Relaxed structures from a DFT study of a regular O atom near the interface of amorphous Al2O3 on amorphous InGaZn4O7

They can include metastable forms and reference structures, such as a clean host or a free molecule. Learned potentials proposed many of the starting structures, and made any amorphous part.

A reaction's end (Al52Ga11HIn11O155Zn44, charge +1), relaxed in r2SCAN:
274
Lattice="11 0 0 0 11 0 0 0 25.5228" pbc="T T T"
O 2.166 0.3 0.013
Al 3.599 1.339 0.071
Zn 3.565 4.364 0.05
Zn 0.539 1.316 0.154
O 5.512 3.869 0.171
O 8.556 7.743 0.173
Al 10.672 4.572 0.346
Zn 2.296 6.892 0.28
Zn 10.52 7.893 0.448
Zn 5.084 8.624 0.375
Ga 6.636 0.487 0.509
O 6.991 9.717 0.579
In 7.556 5.813 0.662
O 3.197 8.797 0.765
Zn 8.609 2.299 1.405
O 2.988 5.584 1.439
O 6.004 7.19 1.432
O 3.894 1.886 1.737
O 10.423 1.555 1.81
O 6.857 1.352 2.118
O 7.765 3.971 2.064
O 10.849 4.455 2.141
O 0.838 7.594 2.111
In 7.74 8.442 2.115
In 5.709 3.186 2.262
Zn 4.454 6.512 2.377
Zn 1.341 5.71 2.559
O 8.679 6.589 2.577
Zn 2.361 8.846 2.579
Zn 10.687 10.882 2.728
O 9.536 9.354 2.948
O 1.657 10.635 3.012
Ga 3.034 0.92 3.072
Zn 0.321 2.763 3.152
O 4.872 4.868 3.306
Zn 10.454 7.656 3.538
In 8.939 4.8 3.644
O 3.787 7.897 3.62
O 6.95 9.59 3.641
O 4.385 10.961 3.842
Zn 6.285 0.617 3.855
O 2.11 2.339 3.946
O 5.483 2.514 4.364
O 1.959 5.423 4.425
Zn 5.285 8.918 4.431
In 3.46 3.817 4.626
Ga 8.644 10.017 4.584
O 10.224 3.346 4.724
O 10.302 0.174 4.764
Zn 5.748 5.722 4.825
O 0.908 8.321 4.888
O 9.939 6.286 5.037
Zn 1.048 10.251 5.016
Zn 2.609 7.262 5.065
O 7.676 0.445 5.346
O 7.565 4.985 5.281
O 6.354 7.36 5.549
Zn 4.259 0.431 5.738
In 0.388 4.839 5.74
O 8.922 8.641 5.775
Zn 9.399 1.566 5.884
Ga 8.129 6.858 5.898
O 2.372 0.151 6.129
O 4.638 4.645 6.085
In 6.443 3.215 6.177
O 5.131 9.724 6.197
Zn 1.341 1.693 6.411
In 10.731 7.949 6.637
O 1.838 3.539 6.656
O 3.248 7.694 6.828
Zn 6.671 10.79 6.919
O 5.369 1.442 7.002
O 8.22 2.46 7.145
Zn 5.299 8.116 7.225
O 0.584 6.141 7.422
Zn 2.713 9.543 7.403
O 10.789 1.508 7.535
O 8.768 6.916 7.718
O 0.746 9.398 7.652
Zn 4.676 5.084 7.971
O 6.262 4.031 8.194
Zn 2.352 6.723 8.22
Zn 9.746 2.877 8.518
Ga 1.934 3.714 8.512
O 5.594 6.736 8.511
O 6.825 9.701 8.495
Zn 4.327 1.1 8.586
Zn 0.062 10.898 8.619
Zn 7.063 2.376 8.792
Zn 7.311 5.636 8.817
O 3.839 10.25 8.821
Zn 10.249 5.732 8.929
O 2.637 2.054 9.086
O 3.095 5.007 9.096
In 8.405 8.537 9.15
H 1.983 1.309 9.176
O 8.796 4.491 9.322
O 0.372 3.968 9.387
O 9.575 10.183 9.722
O 5.763 1.42 9.912
O 2.44 7.657 9.855
O 8.635 2.069 10.073
Zn 5.761 10.24 10.149
O 10.452 7.162 10.225
O 1.291 0.148 10.253
O 7.559 7.099 10.39
Zn 5.559 7.25 10.374
In 2.899 9.593 10.6
Ga 8.599 0.409 10.844
Ga 1.097 7.281 11.024
Ga 8.461 3.71 11.092
Zn 3.472 5.157 11.174
O 4.812 8.809 11.2
O 6.642 3.932 11.332
Zn 0.418 4.428 11.338
Ga 5.477 2.492 11.366
Zn 10.866 10.063 11.37
O 7.205 10.447 11.425
In 2.274 1.68 11.5
O 3.8 0.236 11.631
O 3.802 3.257 11.579
Zn 8.985 6.963 11.721
O 9.621 4.972 11.838
O 4.96 6.139 11.939
O 1.711 5.79 12.024
O 1.233 8.863 11.97
O 9.818 0.422 12.21
O 0.635 2.725 12.184
O 9.418 8.637 12.656
Zn 6.481 5.3 12.778
O 8.426 2.64 12.873
Zn 4.777 7.856 12.955
Zn 7.803 9.627 13.058
O 5.626 1.674 13.158
Ga 10.141 2.001 13.154
Al 4.21 0.487 13.314
O 8.001 6.248 13.606
O 2.935 1.609 13.675
Zn 0.036 8.584 13.662
Zn 9.69 5.332 13.793
Zn 4.231 3.248 13.903
O 3.045 7.549 13.861
Al 2.041 6.086 14.026
Ga 7.109 2.441 14.139
O 6.356 8.374 14.089
Zn 1.456 2.765 14.235
O 2.67 4.419 14.216
O 0.273 6.675 14.254
O 4.237 10.03 14.329
O 10.468 3.763 14.444
O 6.177 4.078 14.361
O 0.131 1.285 14.473
O 7.208 10.688 14.614
O 1.244 9.649 14.779
Al 7.606 7.374 14.941
Al 2.868 8.947 14.919
Al 5.798 9.785 15.269
Al 0.352 10.988 15.547
O 7.795 1.917 15.78
O 9.082 7.823 15.823
O 4.265 2.944 15.911
Al 8.13 0.206 15.997
Al 6.03 4.901 15.992
O 4.385 5.53 16.033
O 1.913 6.028 16.02
O 9.702 10.421 15.966
Al 2.991 4.311 16.13
Al 0.263 6.715 16.085
Al 10.717 3.779 16.159
O 6.783 6.486 16.184
O 1.441 3.231 16.277
O 5.292 0.141 16.566
O 3.211 8.454 16.559
O 10.173 5.443 16.663
O 6.429 8.945 16.707
O 0.928 0.495 17.049
O 7.443 4.224 16.952
Al 9.744 8.959 16.97
Al 4.753 1.752 17.076
O 0.365 8.219 17.058
O 9.809 2.873 17.289
Al 3.475 6.396 17.383
Al 7.92 2.558 17.53
Al 1.583 1.969 17.564
Al 8.619 5.381 17.602
O 7.717 0.075 17.741
Al 6.404 7.481 17.784
Al 1.97 8.659 17.816
O 3.071 4.636 17.929
O 3.248 1.524 17.991
Al 6.076 10.265 17.991
O 6.08 2.428 18.113
O 5.005 6.547 18.399
O 7.766 6.608 18.553
O 2.414 7.171 18.599
O 9.457 9.437 18.663
O 1.049 2.916 18.948
O 2.239 10.018 18.863
O 8.714 1.93 19.137
Al 10.157 3.067 19.148
O 9.162 4.589 19.147
O 5.938 8.824 19.067
Al 8.917 0.158 19.248
O 5.103 0.167 19.337
Al 3.334 0.335 19.287
Al 2.483 4.151 19.498
Al 5.701 3.097 19.693
O 6.425 4.69 20.039
O 3.916 3.084 20.128
O 1.113 5.282 20.058
Al 5.163 5.931 20.051
O 0.708 8.399 20.145
Al 9.98 8.508 20.062
Al 8.134 5.634 20.173
O 10.661 0.26 20.258
Al 2.003 6.949 20.316
Al 1.17 10.132 20.425
O 9.296 7.003 20.469
O 3.548 5.568 20.626
Al 5.019 8.638 20.57
O 7.744 10.787 20.564
O 2.428 0.417 20.808
Al 6.104 0.345 20.888
O 10.505 3.028 20.978
O 3.288 8.328 20.971
O 5.918 2.079 21.131
O 5.837 7.147 21.176
Al 0.54 4.375 21.43
Al 10.737 1.42 21.684
O 9.515 9.187 21.653
O 5.277 9.978 21.663
Al 4.283 2.616 21.854
O 8.338 5.552 22.038
O 2.148 3.774 22.057
O 1.808 6.628 22.134
Al 9.008 7.3 22.195
Al 8.394 10.475 22.234
O 0.934 10.063 22.367
O 9.224 1.116 22.533
Al 3.264 5.329 22.503
Al 2.342 0.311 22.593
Al 2.947 8.065 22.738
O 3.965 1.136 22.773
O 4.697 4.076 22.822
O 6.815 0.326 22.989
O 1.059 1.603 22.959
O 10.759 4.831 22.97
O 7.608 7.94 23.004
Al 5.953 7.214 23.078
O 4.188 6.828 23.156
Al 8.936 4.58 23.343
O 10.408 7.492 23.29
O 7.538 3.375 23.402
Al 10.598 9.307 23.382
Al 5.05 10.558 23.394
Al 7.887 1.656 23.55
O 3.239 9.841 23.495
Al 0.785 6.354 23.652
Al 1.639 3.257 23.777
O 8.945 9.943 23.905
Al 6.027 4.213 24.001
O 2.277 5.095 24.107
O 5.736 8.865 24.095
O 6.51 5.879 24.218
O 1.906 7.865 24.212
Al 7.687 8.878 24.558
O 3.01 2.718 24.764
Al 2.104 9.555 25.016
O 5.028 0.407 25.107
O 0.383 3.157 25.102
O 9.06 4.725 25.131
O 0.28 9.54 25.1
O 8.007 1.463 25.276
O 0.339 6.139 25.435

A reaction's end (Al52Ga11HIn11O155Zn44, charge +1), relaxed in HSE06:
274
Lattice="11 0 0 0 11 0 0 0 25.5228" pbc="T T T"
O 2.2 0.296 0.037
Al 3.633 1.336 0.044
Zn 3.597 4.347 0.049
O 5.538 3.854 0.141
Zn 0.574 1.323 0.165
Zn 2.364 6.862 0.214
O 8.598 7.776 0.169
Al 10.694 4.59 0.318
Zn 5.099 8.659 0.338
Zn 10.563 7.914 0.432
Ga 6.671 0.493 0.466
In 7.603 5.856 0.634
O 7.023 9.729 0.554
O 3.205 8.784 0.755
Zn 8.673 2.264 1.392
O 3.019 5.585 1.441
O 6.021 7.228 1.375
O 3.975 1.874 1.701
O 10.466 1.538 1.826
O 7.833 3.94 2.036
O 6.902 1.328 2.089
O 10.862 4.484 2.104
O 0.817 7.621 2.121
In 7.749 8.457 2.095
In 5.817 3.18 2.189
Zn 4.488 6.568 2.339
Zn 1.333 5.748 2.515
O 8.601 6.568 2.537
Zn 2.355 8.863 2.574
Zn 10.722 10.888 2.805
Ga 3.045 0.924 3.016
O 9.518 9.369 2.966
Zn 0.332 2.814 3.132
O 1.679 10.644 3.063
O 5.011 4.926 3.23
In 8.908 4.823 3.634
Zn 10.477 7.719 3.568
O 3.784 7.894 3.621
O 6.938 9.55 3.639
O 4.396 0.007 3.831
Zn 6.293 0.599 3.807
O 2.168 2.422 3.761
O 5.52 2.573 4.303
In 3.549 3.848 4.272
O 1.966 5.424 4.396
Zn 5.279 8.904 4.448
Ga 8.618 10.01 4.595
O 10.245 3.425 4.706
O 10.264 0.154 4.804
Zn 5.703 5.675 4.917
O 0.903 8.352 4.913
O 9.898 6.317 5.007
Zn 2.602 7.295 5.077
Zn 1.012 10.312 5.197
O 7.637 0.434 5.33
O 7.538 4.968 5.288
O 6.318 7.327 5.602
Zn 4.244 0.447 5.713
In 0.38 4.895 5.685
O 8.89 8.637 5.793
Ga 8.105 6.858 5.91
Zn 9.441 1.531 5.95
O 4.37 4.577 6.045
In 6.454 3.146 6.142
O 2.401 0.221 6.216
O 5.075 9.727 6.191
H 2.786 3.985 6.558
In 10.702 7.959 6.636
O 1.881 3.659 6.809
O 3.234 7.71 6.853
Zn 6.622 10.792 6.9
O 5.348 1.444 7.002
O 8.184 2.41 7.15
Zn 1.577 1.592 7.182
Zn 5.328 8.153 7.274
O 0.537 6.144 7.396
O 0.719 9.487 7.508
Zn 2.75 9.562 7.458
O 10.736 1.522 7.619
O 8.736 6.916 7.73
Zn 4.669 5.124 7.936
O 6.236 4.046 8.082
Zn 2.304 6.777 8.238
O 6.733 9.622 8.439
O 5.585 6.735 8.544
Zn 4.255 1.159 8.593
Zn 9.669 2.861 8.561
Zn 0.014 10.839 8.677
Zn 6.977 2.403 8.809
Ga 1.97 3.825 8.753
Zn 7.288 5.633 8.819
O 2.555 2.1 8.937
O 3.819 10.292 8.925
Zn 10.21 5.73 8.966
O 3.134 5.136 9.143
In 8.313 8.522 9.159
O 8.75 4.469 9.339
O 0.351 4.029 9.481
O 9.479 10.145 9.698
O 2.319 7.741 9.844
O 5.685 1.418 9.933
O 8.539 2.054 10.085
Zn 5.69 10.223 10.105
O 10.429 7.132 10.272
O 1.16 10.964 10.277
O 7.525 7.091 10.415
Zn 5.519 7.251 10.416
In 2.834 9.595 10.698
Ga 8.546 0.387 10.837
In 2.132 1.652 11.06
Ga 8.401 3.682 11.127
Ga 1.069 7.264 11.07
O 4.748 8.824 11.236
O 6.579 3.901 11.348
Zn 3.468 5.104 11.317
Ga 5.387 2.471 11.405
Zn 10.758 9.966 11.425
O 7.167 10.379 11.37
O 3.676 3.171 11.465
Zn 0.377 4.411 11.462
Zn 8.96 6.964 11.748
O 3.502 0.288 11.823
O 9.565 4.943 11.859
O 4.946 6.144 11.977
O 1.189 8.812 12.047
O 1.695 5.777 12.06
O 9.778 0.441 12.175
O 0.713 2.658 12.177
O 9.408 8.666 12.648
Zn 6.467 5.293 12.804
O 8.442 2.638 12.892
Zn 4.733 7.862 12.999
Zn 7.743 9.592 13.04
O 5.621 1.635 13.136
Ga 10.17 1.98 13.148
Al 4.122 0.527 13.428
O 7.989 6.253 13.623
Zn 0.02 8.581 13.709
Zn 9.648 5.293 13.825
O 3.004 7.542 13.89
Ga 7.108 2.416 14.131
Zn 4.307 3.246 14.123
Al 2.004 6.081 14.057
O 6.344 8.343 14.111
Zn 1.553 2.697 14.176
O 2.727 4.436 14.231
O 0.216 6.673 14.238
O 3.17 1.663 14.258
O 0.184 1.248 14.433
O 10.522 3.736 14.401
O 6.182 4.063 14.353
O 4.228 9.988 14.353
O 7.21 10.658 14.615
O 1.239 9.633 14.849
Al 7.561 7.327 14.99
Al 2.855 8.923 14.962
Al 5.794 9.774 15.267
Al 0.365 0.003 15.572
O 7.802 1.894 15.776
O 9.044 7.826 15.848
Al 8.128 0.187 15.992
O 4.339 5.689 16.016
O 1.811 6.007 15.989
O 9.711 10.421 15.965
Al 10.755 3.78 16.12
Al 5.893 4.78 16.071
Al 0.179 6.715 16.064
O 4.584 3.24 16.172
Al 2.953 4.447 16.155
O 6.8 6.381 16.235
O 1.49 3.261 16.264
O 5.332 0.166 16.564
O 10.097 5.422 16.59
O 3.18 8.408 16.601
O 6.38 8.907 16.704
O 7.394 4.162 16.984
Al 9.728 8.965 16.975
O 0.905 0.545 17.07
Al 4.842 1.783 17.13
O 0.328 8.191 17.075
O 9.847 2.88 17.255
Al 3.515 6.496 17.416
Al 1.616 2.004 17.539
Al 7.963 2.541 17.535
Al 8.549 5.365 17.551
O 7.738 0.023 17.734
Al 6.421 7.461 17.799
Al 1.918 8.646 17.842
O 3.283 1.537 17.948
O 3.066 4.733 17.934
Al 6.088 10.249 17.982
O 6.168 2.346 18.215
O 5.024 6.562 18.442
O 7.781 6.6 18.567
O 2.418 7.191 18.631
O 9.481 9.437 18.67
O 2.218 10.034 18.84
O 1.093 2.947 18.929
O 8.79 1.905 19.099
Al 10.198 3.078 19.11
O 9.17 4.579 19.103
O 5.983 8.824 19.078
Al 8.944 0.145 19.24
Al 3.329 0.338 19.248
O 5.089 0.138 19.319
Al 2.509 4.184 19.482
Al 5.74 3.109 19.726
O 3.942 3.116 20.11
O 6.453 4.7 20.062
O 1.146 5.289 20.077
Al 5.194 5.939 20.085
O 0.733 8.41 20.145
Al 10.007 8.509 20.06
Al 8.184 5.631 20.151
O 10.678 0.253 20.26
Al 2.033 6.954 20.336
Al 1.182 10.145 20.418
O 9.334 7.003 20.461
O 3.577 5.584 20.647
Al 5.046 8.649 20.568
O 7.757 10.811 20.554
O 2.448 0.424 20.785
Al 6.107 0.352 20.85
O 10.542 3.029 20.95
O 3.317 8.337 20.974
O 5.904 2.073 21.147
O 5.856 7.166 21.196
Al 0.582 4.358 21.427
O 9.521 9.189 21.641
Al 10.756 1.424 21.665
O 5.297 9.998 21.651
Al 4.26 2.634 21.846
O 8.379 5.555 22.019
O 2.193 3.766 22.066
O 1.841 6.632 22.139
Al 9.03 7.304 22.181
Al 8.413 10.493 22.218
O 0.955 10.074 22.35
O 9.244 1.13 22.514
Al 3.293 5.34 22.511
Al 2.357 0.317 22.57
Al 2.979 8.076 22.734
O 3.962 1.152 22.772
O 4.719 4.082 22.82
O 1.075 1.609 22.941
O 6.845 0.33 22.991
O 10.799 4.822 22.963
O 7.642 7.927 23.015
Al 5.979 7.226 23.082
O 4.213 6.838 23.173
Al 8.968 4.59 23.326
O 10.435 7.499 23.267
O 7.572 3.387 23.387
Al 10.623 9.314 23.361
Al 5.075 10.574 23.372
Al 7.91 1.667 23.528
O 3.259 9.854 23.487
Al 0.805 6.364 23.634
Al 1.651 3.26 23.773
O 8.975 9.955 23.882
Al 6.061 4.219 23.982
O 2.309 5.103 24.11
O 5.765 8.882 24.067
O 6.535 5.882 24.215
O 1.927 7.88 24.193
Al 7.723 8.892 24.543
O 3.006 2.716 24.772
Al 2.126 9.561 25.003
O 5.058 0.407 25.081
O 0.392 3.159 25.092
O 9.089 4.762 25.104
O 0.308 9.556 25.071
O 8.034 1.481 25.252
O 0.377 6.153 25.42

A reaction's end (Al52Ga11HIn11O155Zn44, charge +1), relaxed in HSE06:
274
Lattice="11 0 0 0 11 0 0 0 25.5228" pbc="T T T"
Zn 3.564 4.389 0.022
Zn 0.547 1.342 0.133
O 5.505 3.878 0.139
O 8.552 7.771 0.158
Al 10.687 4.595 0.307
Zn 2.257 6.945 0.298
Zn 5.076 8.649 0.337
Zn 10.51 7.908 0.384
Ga 6.642 0.507 0.472
In 7.568 5.841 0.63
O 6.999 9.741 0.553
O 3.19 8.835 0.745
Zn 8.609 2.32 1.375
O 2.98 5.61 1.411
O 5.989 7.213 1.39
O 3.947 1.869 1.653
O 10.414 1.563 1.781
O 7.742 3.988 2.02
O 6.861 1.361 2.084
O 10.857 4.49 2.087
O 0.831 7.605 2.082
In 7.699 8.453 2.087
In 5.711 3.192 2.217
Zn 4.445 6.537 2.344
Zn 1.341 5.714 2.542
O 8.623 6.592 2.526
Zn 2.337 8.883 2.55
Zn 10.624 10.902 2.723
O 9.478 9.359 2.944
Ga 3.021 0.961 2.972
O 1.628 10.683 2.971
Zn 0.293 2.809 3.119
O 4.867 4.879 3.258
Zn 10.428 7.672 3.477
In 8.867 4.829 3.609
O 3.75 7.91 3.594
O 6.896 9.56 3.63
O 2.143 2.432 3.747
O 4.341 0.008 3.805
Zn 6.262 0.62 3.802
O 5.487 2.525 4.326
O 1.919 5.451 4.438
Zn 5.22 8.938 4.443
In 3.433 3.849 4.524
O 10.133 3.41 4.624
Ga 8.582 9.993 4.577
O 10.235 0.146 4.759
Zn 5.707 5.723 4.809
O 0.868 8.397 4.837
O 9.867 6.342 4.987
Zn 2.56 7.317 5.049
Zn 1.047 10.343 4.951
O 7.607 0.408 5.334
O 7.518 5.005 5.266
O 6.281 7.366 5.577
Zn 4.207 0.536 5.665
In 0.283 4.849 5.681
O 8.831 8.655 5.824
Zn 9.349 1.479 5.932
Ga 8.056 6.847 5.917
O 4.597 4.608 6.032
O 2.334 0.167 6.142
In 6.409 3.204 6.152
O 4.961 9.759 6.196
In 10.664 7.992 6.528
O 1.56 3.474 6.612
O 3.226 7.709 6.808
Zn 1.379 1.574 6.923
Zn 6.55 10.802 6.882
O 5.306 1.466 6.996
O 8.145 2.425 7.13
H 2.79 5.263 7.244
Zn 5.289 8.136 7.254
Zn 2.895 9.62 7.327
O 0.41 6.186 7.356
O 10.627 1.332 7.634
O 8.616 6.869 7.737
O 0.859 9.147 7.736
Zn 4.801 5.186 7.919
O 6.267 4.04 8.181
O 2.891 5.22 8.208
Zn 1.967 7.213 8.208
Ga 1.831 3.724 8.447
O 6.663 9.635 8.411
Zn 9.653 2.779 8.542
Zn 4.213 1.169 8.583
O 5.602 6.78 8.593
Zn 0.079 10.685 8.635
Zn 6.965 2.352 8.801
O 2.528 2.097 8.871
Zn 7.336 5.604 8.879
O 3.812 10.28 8.934
Zn 10.242 5.699 8.962
In 8.186 8.477 9.112
O 8.81 4.406 9.353
O 0.41 4.025 9.483
O 9.463 10.031 9.628
O 5.663 1.401 9.93
O 2.505 7.536 9.97
O 8.531 1.994 10.082
Zn 5.641 10.21 10.106
O 10.537 7.043 10.315
O 1.162 10.89 10.254
O 7.522 7.04 10.445
Zn 5.446 7.173 10.477
Ga 8.546 0.291 10.746
In 2.835 9.536 10.691
In 2.131 1.63 10.951
Ga 8.429 3.634 11.127
Ga 1.163 7.163 11.139
O 4.752 8.798 11.276
Zn 10.733 9.804 11.312
O 7.161 10.324 11.328
Ga 5.388 2.465 11.399
O 3.677 3.157 11.404
O 6.619 3.861 11.408
Zn 0.373 4.363 11.443
Zn 9.012 6.934 11.716
O 3.489 0.277 11.789
O 9.567 4.908 11.875
O 1.213 8.767 12.03
O 9.777 0.301 12.093
O 0.704 2.583 12.125
Zn 3.487 4.922 12.12
O 4.982 6.109 12.112
O 1.65 5.705 12.204
O 9.414 8.634 12.629
O 8.528 2.597 12.921
Zn 6.553 5.271 12.851
Ga 10.201 1.803 13.015
Zn 7.75 9.575 13.016
Zn 4.75 7.866 13.051
O 5.613 1.632 13.15
Al 4.087 0.518 13.398
O 8.037 6.244 13.672
Zn 0.032 8.64 13.693
Zn 9.696 5.303 13.826
O 2.994 7.534 13.916
Ga 7.162 2.377 14.131
Al 1.949 6.094 14.123
O 6.382 8.361 14.121
O 3.123 1.658 14.226
Zn 1.518 2.74 14.154
Zn 4.38 3.127 14.246
O 2.856 4.475 14.166
O 0.214 6.777 14.282
O 4.241 9.996 14.349
O 10.789 3.932 14.437
O 6.233 4.024 14.393
O 0.115 1.303 14.456
O 7.239 10.682 14.604
O 1.264 9.695 14.82
Al 7.591 7.341 15.009
Al 2.858 8.941 14.958
Al 5.816 9.797 15.261
Al 0.377 0.041 15.569
O 7.838 1.898 15.8
O 9.052 7.849 15.889
Al 8.148 0.188 16.002
O 4.364 5.693 16.042
O 1.782 5.947 15.986
O 9.736 10.437 15.972
Al 5.937 4.798 16.084
Al 0.175 6.762 16.083
O 4.608 3.239 16.222
Al 10.871 3.88 16.161
Al 3.009 4.447 16.189
O 6.806 6.405 16.246
O 1.587 3.257 16.271
O 5.362 0.184 16.563
O 3.186 8.411 16.594
O 10.13 5.479 16.661
O 6.369 8.915 16.704
O 7.43 4.189 16.995
Al 9.751 8.994 16.993
O 0.935 0.564 17.065
O 0.359 8.235 17.076
Al 4.885 1.78 17.18
O 9.909 2.952 17.239
Al 3.553 6.507 17.448
Al 1.659 2.009 17.549
Al 8.018 2.577 17.523
Al 8.587 5.379 17.587
O 7.76 10.988 17.737
Al 6.444 7.474 17.808
Al 1.942 8.668 17.843
O 3.316 1.535 17.969
O 3.095 4.756 17.962
Al 6.106 10.249 17.983
O 6.221 2.358 18.234
O 5.048 6.58 18.463
O 7.796 6.61 18.587
O 2.432 7.208 18.629
O 9.508 9.439 18.689
O 2.235 10.047 18.849
O 1.127 2.959 18.932
O 8.847 1.896 19.047
Al 10.234 3.09 19.098
O 9.174 4.574 19.131
O 6.005 8.833 19.086
Al 8.964 0.143 19.238
O 5.114 0.151 19.316
Al 3.35 0.34 19.269
Al 2.532 4.201 19.511
Al 5.769 3.114 19.741
O 3.969 3.119 20.113
O 6.466 4.707 20.075
O 1.144 5.309 20.063
Al 5.203 5.939 20.098
Al 10.022 8.509 20.077
Al 8.188 5.637 20.17
O 0.748 8.422 20.154
O 10.691 0.26 20.267
Al 2.032 6.969 20.332
Al 1.192 10.156 20.426
O 9.354 7.001 20.479
O 3.579 5.585 20.64
Al 5.056 8.648 20.568
O 7.777 10.828 20.554
O 2.461 0.428 20.797
Al 6.125 0.354 20.857
O 10.545 3.036 20.936
O 3.328 8.337 20.97
O 5.922 2.074 21.159
O 5.863 7.168 21.199
Al 0.569 4.378 21.41
O 9.53 9.198 21.649
O 5.302 10.002 21.644
Al 10.754 1.438 21.663
Al 4.274 2.634 21.848
O 2.183 3.779 22.03
O 8.365 5.567 22.031
O 1.839 6.647 22.129
Al 9.028 7.309 22.194
Al 8.419 10.501 22.221
O 0.956 10.086 22.363
O 9.243 1.143 22.518
Al 3.284 5.343 22.502
Al 2.354 0.33 22.582
Al 2.984 8.076 22.733
O 3.965 1.158 22.777
O 4.713 4.089 22.811
O 1.072 1.627 22.928
O 10.784 4.831 22.946
O 6.845 0.327 22.98
O 7.634 7.946 23.005
Al 5.976 7.226 23.079
O 4.212 6.833 23.163
Al 8.957 4.592 23.329
O 10.434 7.506 23.274
O 7.557 3.392 23.385
Al 10.617 9.322 23.359
Al 5.072 10.571 23.366
Al 7.897 1.673 23.524
O 3.264 9.851 23.471
Al 0.813 6.366 23.629
Al 1.639 3.28 23.748
O 8.968 9.961 23.888
Al 6.043 4.224 23.986
O 2.278 5.106 24.078
O 5.755 8.879 24.069
O 6.531 5.885 24.209
O 1.928 7.884 24.192
Al 7.7 8.905 24.537
O 3.002 2.746 24.738
Al 2.113 9.576 24.976
O 5.047 0.411 25.062
O 0.382 3.174 25.067
O 9.074 4.753 25.107
O 0.294 9.552 25.074
O 8.006 1.487 25.247
O 0.347 6.161 25.399
O 2.175 0.325 25.475
Al 3.618 1.353 25.512
